Relaxed crystal structures

BaHgSnS4 (Ama2), relaxed in r2SCAN:
{"group": "Ama2", "cell": {"a": 10.955, "b": 10.93, "c": 6.691}, "sites": [["Ba", "4a", 0, 0, 0], ["Hg", "4b", 0.25, 0.1733, 0.4505], ["Sn", "4b", 0.25, 0.2874, 0.9866], ["S", "4b", 0.25, 0.0975, 0.7929], ["S", "4b", 0.25, 0.447, 0.7498], ["S", "8c", 0.0813, 0.2648, 0.2163]]}

BaSnS2 (P21/c), relaxed in r2SCAN:
{"group": "P2_1/c", "cell": {"a": 6.317, "b": 12.055, "c": 6.153, "beta": 98.14}, "sites": [["Ba", "4e", 0.2436, 0.1166, -0.0378], ["Sn", "4e", 0.7492, 0.1322, 0.441], ["S", "4e", 0.1493, 0.1304, 0.4512], ["S", "4e", 0.7319, 0.1439, -0.1408]]}

Ba4SnS5 (R-3m), relaxed in r2SCAN:
{"group": "R-3m", "cell": {"a": 4.479, "c": 54.344}, "sites": [["Sn", "3a", 0, 0, 0], ["Ba", "6c", 0, 0, 0.2012], ["Ba", "6c", 0, 0, 0.3963], ["S", "6c", 0, 0, 0.0976], ["S", "6c", 0, 0, 0.304], ["S", "3b", 0, 0, 0.5]]}

BaZr2SnS6 (Pmc21), relaxed in r2SCAN:
{"group": "Pmc2_1", "cell": {"a": 3.839, "b": 14.35, "c": 9.001}, "sites": [["Sn", "2b", 0.5, 0.9063, 0.5], ["Ba", "2a", 0, 0.5723, 0.4733], ["Zr", "2a", 0, 0.806, 0.1735], ["Zr", "2b", 0.5, 0.6948, 0.8522], ["S", "2b", 0.5, 0.8559, 1.0059], ["S", "2a", 0, 0.6474, 0.0431], ["S", "2b", 0.5, 0.7442, 0.3519], ["S", "2a", 0, 0.7538, 0.6947], ["S", "2a", 0, 0.9567, 0.3156], ["S", "2b", 0.5, 0.536, 0.7504]]}

Ba4SnTeS4 (I4/mmm), relaxed in r2SCAN:
{"group": "I4/mmm", "cell": {"a": 4.528, "c": 32.502}, "sites": [["Sn", "2a", 0, 0, 0], ["Te", "2b", 0, 0, 0.5], ["S", "4e", 0, 0, 0.0995], ["Ba", "4e", 0, 0, 0.3969], ["Ba", "4e", 0, 0, 0.2], ["S", "4e", 0, 0, 0.2985]]}

Ba4SnTeS4 (P4/nmm), relaxed in r2SCAN:
{"group": "P4/nmm", "origin": 2, "cell": {"a": 4.535, "c": 32.216}, "sites": [["Sn", "2c", 0.25, 0.25, 0.0526], ["S", "2c", 0.25, 0.25, 0.1505], ["Ba", "2c", 0.25, 0.25, 0.2505], ["S", "2c", 0.25, 0.25, 0.3503], ["Ba", "2c", 0.25, 0.25, 0.4501], ["S", "2c", 0.25, 0.25, 0.5499], ["Ba", "2c", 0.25, 0.25, 0.6496], ["S", "2c", 0.25, 0.25, 0.7492], ["Ba", "2c", 0.25, 0.25, 0.8485], ["Te", "2c", 0.25, 0.25, 0.9549]]}

Ba3SrSnTeS4 (P4/nmm), relaxed in r2SCAN:
{"group": "P4/nmm", "origin": 2, "cell": {"a": 4.491, "c": 31.795}, "sites": [["Sn", "2c", 0.25, 0.25, 0.0549], ["S", "2c", 0.25, 0.25, 0.1479], ["Ba", "2c", 0.25, 0.25, 0.2464], ["S", "2c", 0.25, 0.25, 0.348], ["Ba", "2c", 0.25, 0.25, 0.4493], ["S", "2c", 0.25, 0.25, 0.5508], ["Ba", "2c", 0.25, 0.25, 0.6522], ["S", "2c", 0.25, 0.25, 0.7541], ["Sr", "2c", 0.25, 0.25, 0.8499], ["Te", "2c", 0.25, 0.25, 0.9517]]}

BaBi2SnS5 (Cmcm), relaxed in r2SCAN:
{"group": "Cmcm", "cell": {"a": 4.117, "b": 13.689, "c": 17.174}, "sites": [["Sn", "4a", 0, 0, 0], ["Bi", "8f", 0, 0.2693, 0.1077], ["Ba", "4c", 0, 0.5207, 0.25], ["S", "4c", 0, 0.1894, 0.25], ["S", "8f", 0, 0.3665, 0.5559], ["S", "8f", 0, 0.1009, 0.6435]]}

Ba4SnTeS4 (P21/m), relaxed in r2SCAN:
{"group": "P2_1/m", "cell": {"a": 4.563, "b": 4.532, "c": 32.09, "beta": 87.41}, "sites": [["Sn", "2e", 0.3154, 0.25, 0.0562], ["S", "2e", 0.3654, 0.25, 0.1502], ["Ba", "2e", 0.3296, 0.25, 0.2496], ["S", "2e", 0.2975, 0.25, 0.3497], ["Ba", "2e", 0.2658, 0.25, 0.4499], ["S", "2e", 0.2342, 0.25, 0.5501], ["Ba", "2e", 0.2025, 0.25, 0.6503], ["S", "2e", 0.171, 0.25, 0.7505], ["Ba", "2e", 0.1367, 0.25, 0.8506], ["Te", "2e", 0.2588, 0.25, 0.9559]]}

Ba4SnTeS4 (Pmn21), relaxed in r2SCAN:
{"group": "Pmn2_1", "cell": {"a": 4.533, "b": 32.02, "c": 4.564}, "sites": [["Sn", "2a", 0, 0.055, 0.91], ["S", "2a", 0, 0.1501, 0.0111], ["Ba", "2a", 0, 0.2494, 0.0075], ["S", "2a", 0, 0.3497, 0.0071], ["Ba", "2a", 0, 0.4499, 0.0072], ["S", "2a", 0, 0.5502, 0.0071], ["Ba", "2a", 0, 0.6505, 0.0071], ["S", "2a", 0, 0.7508, 0.0069], ["Ba", "2a", 0, 0.8509, 0.0086], ["Te", "2a", 0, 0.9565, 0.8286]]}

BaZr2SnS6 (Pmn21), relaxed in r2SCAN:
{"group": "Pmn2_1", "cell": {"a": 3.833, "b": 8.836, "c": 14.279}, "sites": [["Sn", "2a", 0, 0.716, 0.659], ["Ba", "2a", 0, 0.2036, 0.769], ["Zr", "2a", 0, 0.9319, 0.0015], ["Zr", "2a", 0, 0.4162, 0.3951], ["S", "2a", 0, 0.2528, 0.5492], ["S", "2a", 0, 0.7781, 0.8425], ["S", "2a", 0, 0.906, 0.438], ["S", "2a", 0, 0.4277, -0.0475], ["S", "2a", 0, 0.0425, 0.1618], ["S", "2a", 0, 0.5069, 0.2302]]}
